Relaxed surfaces of YMgCo2Ni2 (Imm2)

Miller indices refer to the conventional cell with roughly a = 4.9 Å, b = 4.9 Å, c = 7.0 Å. A slab's termination, or an adsorbate's site, needn't be the most stable one. Unless it was free, the lattice is the bulk crystal's, which may come from another functional.

A (010) slab (8 Co, 4 Mg, 8 Ni and 4 Y atoms, net moment 14.2 μB), relaxed in r2SCAN:
24
Lattice="4.8527 0 0 0 7.0071 0 0 0 25.3807" pbc="T T F"
Ni 0 4.282 7.902
Y 0 0.094 8.696
Mg 2.426 5.058 8.81
Co 1.221 2.62 9.087
Co 3.632 2.62 9.087
Ni 2.426 0.787 10.087
Ni 0 4.497 10.151
Mg 0 1.688 11.37
Co 1.208 6.175 11.398
Co 3.645 6.175 11.398
Y 2.426 3.539 11.471
Ni 2.426 0.91 12.672
Ni 0 4.414 12.709
Y 0 0.035 13.91
Co 1.219 2.671 13.983
Co 3.634 2.671 13.983
Mg 2.426 5.192 14.011
Ni 2.426 0.994 15.229
Ni 0 4.29 15.294
Co 1.205 6.124 16.294
Co 3.647 6.124 16.294
Mg 0 1.554 16.571
Y 2.426 3.597 16.685
Ni 2.426 0.779 17.479

A (010) slab with CO2H added as an adsorbate (1 C, 16 Co, 1 H, 8 Mg, 16 Ni, 2 O and 8 Y atoms, net moment 28.3 μB), relaxed in r2SCAN with the first 26 atoms held:
52
Lattice="4.8527 7.0071 0 -4.8527 7.0071 0 0 0 25.3807" pbc="T T F"
Ni 0 4.282 6.652
Ni 0 11.289 6.652
Y 0 0.094 7.446
Y 0 7.101 7.446
Mg -2.426 5.058 7.56
Mg 2.426 5.058 7.56
Co -1.221 2.62 7.837
Co 1.221 2.62 7.837
Co -1.221 9.627 7.837
Co 1.221 9.627 7.837
Ni -2.426 7.794 8.837
Ni 2.426 7.794 8.837
Ni 0 4.497 8.901
Ni 0 11.505 8.901
Mg 0 1.688 10.12
Co -3.645 6.175 10.148
Co -1.208 6.175 10.148
Co 1.208 6.175 10.148
Co 3.645 6.175 10.148
Mg 0 8.695 10.12
Y -2.426 3.539 10.221
Y 2.426 3.539 10.221
Ni -2.426 7.918 11.422
Ni 2.426 7.918 11.422
Ni 0 4.414 11.459
Ni 0 11.421 11.459
Y -0.01 0.028 12.664
Co -1.215 2.681 12.741
Co 1.216 2.666 12.748
Y 0.011 7.035 12.665
Co -1.217 9.673 12.747
Co 1.215 9.688 12.741
Mg 2.427 5.14 12.82
Mg -2.426 5.194 12.765
Ni -2.427 7.967 13.941
Ni 2.426 8.014 13.984
Ni 0.012 4.278 14.073
Ni -0.013 11.284 14.073
Co -3.622 6.142 15.032
Co -1.225 6.143 15.035
Co 1.191 6.143 15.025
Co 3.664 6.139 15.027
Mg 0.022 1.578 15.296
Mg -0.024 8.587 15.296
Y -2.425 3.619 15.453
Y 2.426 3.654 15.703
Ni 2.425 7.773 16.226
Ni -2.429 7.936 16.248
C -2.414 8.991 17.796
O -2.403 10.251 17.897
H -2.422 7.414 18.829
O -2.411 8.366 18.993

A (010) slab with CO2H added as an adsorbate (1 C, 16 Co, 1 H, 8 Mg, 16 Ni, 2 O and 8 Y atoms, net moment 28.4 μB), relaxed in r2SCAN with the first 26 atoms held:
52
Lattice="4.8527 7.0071 0 -4.8527 7.0071 0 0 0 25.3807" pbc="T T F"
Ni 0 4.282 6.652
Ni 0 11.289 6.652
Y 0 0.094 7.446
Y 0 7.101 7.446
Mg -2.426 5.058 7.56
Mg 2.426 5.058 7.56
Co -1.221 2.62 7.837
Co 1.221 2.62 7.837
Co -1.221 9.627 7.837
Co 1.221 9.627 7.837
Ni -2.426 7.794 8.837
Ni 2.426 7.794 8.837
Ni 0 4.497 8.901
Ni 0 11.505 8.901
Mg 0 1.688 10.12
Co -3.645 6.175 10.148
Co -1.208 6.175 10.148
Co 1.208 6.175 10.148
Co 3.645 6.175 10.148
Mg 0 8.695 10.12
Y -2.426 3.539 10.221
Y 2.426 3.539 10.221
Ni -2.426 7.918 11.422
Ni 2.426 7.918 11.422
Ni 0 4.414 11.459
Ni 0 11.421 11.459
Y 0.001 7.051 12.643
Y -0.008 0.052 12.698
Co -1.223 2.669 12.748
Co 1.211 2.658 12.748
Mg -2.44 5.19 12.747
Co -1.231 9.68 12.74
Co 1.216 9.679 12.742
Mg 2.424 5.176 12.782
Ni -0.022 4.322 13.985
Ni -2.425 7.978 13.963
Ni 2.431 8.005 14.008
Ni -0.02 11.292 14.051
Co -1.233 6.119 14.972
Co 1.165 6.141 15.012
Co -3.658 6.052 15.05
Co 3.589 6.097 15.071
Mg -0.032 8.623 15.276
Mg -0.003 1.458 15.496
Y -2.398 3.61 15.462
Y 2.266 3.567 15.517
Ni -2.345 7.712 16.273
Ni 2.343 7.736 16.267
O 0.785 2.632 17.096
C -3.203 8.748 17.507
O -3.208 8.65 18.849
H -2.548 7.987 19.087

A (010) slab with CO2H added as an adsorbate (1 C, 16 Co, 1 H, 8 Mg, 16 Ni, 2 O and 8 Y atoms, net moment 28.5 μB), relaxed in r2SCAN with the first 26 atoms held:
52
Lattice="4.8527 7.0071 0 -4.8527 7.0071 0 0 0 25.3807" pbc="T T F"
Ni 0 4.282 6.652
Ni 0 11.289 6.652
Y 0 0.094 7.446
Y 0 7.101 7.446
Mg -2.426 5.058 7.56
Mg 2.426 5.058 7.56
Co -1.221 2.62 7.837
Co 1.221 2.62 7.837
Co -1.221 9.627 7.837
Co 1.221 9.627 7.837
Ni -2.426 7.794 8.837
Ni 2.426 7.794 8.837
Ni 0 4.497 8.901
Ni 0 11.505 8.901
Mg 0 1.688 10.12
Co -3.645 6.175 10.148
Co -1.208 6.175 10.148
Co 1.208 6.175 10.148
Co 3.645 6.175 10.148
Mg 0 8.695 10.12
Y -2.426 3.539 10.221
Y 2.426 3.539 10.221
Ni -2.426 7.918 11.422
Ni 2.426 7.918 11.422
Ni 0 4.414 11.459
Ni 0 11.421 11.459
Y 0 0.029 12.661
Co -1.216 2.677 12.73
Co 1.218 2.667 12.749
Y 0.001 7.036 12.661
Co -1.218 9.674 12.75
Co 1.217 9.684 12.73
Mg -2.426 5.188 12.76
Mg 2.427 5.16 12.803
Ni -2.426 8.003 14.013
Ni 2.427 8.015 13.971
Ni 0.007 4.284 14.056
Ni -0.006 11.292 14.056
Co -3.652 6.14 15.036
Co -1.2 6.139 15.036
Co 1.203 6.153 15.026
Co 3.651 6.153 15.027
Mg 0.018 1.578 15.273
Mg -0.016 8.585 15.272
Y -2.426 3.611 15.437
Y 2.427 3.674 15.643
Ni 2.427 7.813 16.216
Ni -2.425 7.737 16.322
O -2.42 10.422 17.868
O -2.419 8.201 18.161
C -2.416 9.381 18.584
H -2.411 9.517 19.673

A (010) slab with CO2H added as an adsorbate (1 C, 16 Co, 1 H, 8 Mg, 16 Ni, 2 O and 8 Y atoms, net moment 28.6 μB), relaxed in r2SCAN with the first 26 atoms held:
52
Lattice="4.8527 7.0071 0 -4.8527 7.0071 0 0 0 25.3807" pbc="T T F"
Ni 0 4.282 6.652
Ni 0 11.289 6.652
Y 0 0.094 7.446
Y 0 7.101 7.446
Mg -2.426 5.058 7.56
Mg 2.426 5.058 7.56
Co -1.221 2.62 7.837
Co 1.221 2.62 7.837
Co -1.221 9.627 7.837
Co 1.221 9.627 7.837
Ni -2.426 7.794 8.837
Ni 2.426 7.794 8.837
Ni 0 4.497 8.901
Ni 0 11.505 8.901
Mg 0 1.688 10.12
Co -3.645 6.175 10.148
Co -1.208 6.175 10.148
Co 1.208 6.175 10.148
Co 3.645 6.175 10.148
Mg 0 8.695 10.12
Y -2.426 3.539 10.221
Y 2.426 3.539 10.221
Ni -2.426 7.918 11.422
Ni 2.426 7.918 11.422
Ni 0 4.414 11.459
Ni 0 11.421 11.459
Y 0.023 7.081 12.644
Y 4.831 6.995 12.661
Co -1.198 2.664 12.755
Co 1.196 2.65 12.768
Mg -2.414 5.197 12.766
Co -1.226 9.692 12.76
Co 1.244 9.703 12.751
Mg 2.419 5.138 12.855
Ni -0.002 4.449 13.897
Ni -2.45 8.014 14.032
Ni 2.43 8.017 13.994
Ni 0 11.287 14.062
Co -1.079 6.206 14.994
Co -3.601 6.037 15.051
Co 1.293 6.288 15.063
Co 3.638 6.006 15.191
Mg 0.009 1.345 15.257
Mg -0.047 8.762 15.259
Y -2.164 3.644 15.569
Y 1.939 3.617 15.657
Ni -2.352 7.596 16.279
Ni 2.578 7.93 16.355
O -0.063 2.76 16.712
C -0.954 1.949 17.424
O 2.679 9.463 17.573
H -0.51 1.424 18.274

A (010) slab (16 Co, 8 Mg, 16 Ni and 8 Y atoms, net moment 28.6 μB), relaxed in r2SCAN with the first 26 atoms held:
48
Lattice="4.8527 7.0071 0 -4.8527 7.0071 0 0 0 25.3807" pbc="T T F"
Ni 0 4.282 6.652
Ni 0 11.289 6.652
Y 0 0.094 7.446
Y 0 7.101 7.446
Mg -2.426 5.058 7.56
Mg 2.426 5.058 7.56
Co -1.221 2.62 7.837
Co 1.221 2.62 7.837
Co -1.221 9.627 7.837
Co 1.221 9.627 7.837
Ni -2.426 7.794 8.837
Ni 2.426 7.794 8.837
Ni 0 4.497 8.901
Ni 0 11.505 8.901
Mg 0 1.688 10.12
Co -3.645 6.175 10.148
Co -1.208 6.175 10.148
Co 1.208 6.175 10.148
Co 3.645 6.175 10.148
Mg 0 8.695 10.12
Y -2.426 3.539 10.221
Y 2.426 3.539 10.221
Ni -2.426 7.918 11.422
Ni 2.426 7.918 11.422
Ni 0 4.414 11.459
Ni 0 11.421 11.459
Y 0.001 0.033 12.662
Co -1.217 2.672 12.736
Co 1.221 2.67 12.735
Y 0.003 7.038 12.661
Co -1.218 9.676 12.734
Co 1.222 9.68 12.734
Mg -2.423 5.19 12.766
Mg 2.43 5.188 12.764
Ni 0.007 4.289 14.045
Ni -2.421 7.999 13.981
Ni 2.428 8.001 13.982
Ni 0.001 11.299 14.043
Co -1.208 6.127 15.046
Co 1.207 6.124 15.047
Co 3.647 6.123 15.045
Co -3.642 6.12 15.05
Mg 0.006 1.556 15.318
Mg 0.003 8.564 15.316
Y -2.422 3.597 15.441
Y 2.43 3.595 15.44
Ni -2.419 7.79 16.235
Ni 2.434 7.785 16.23
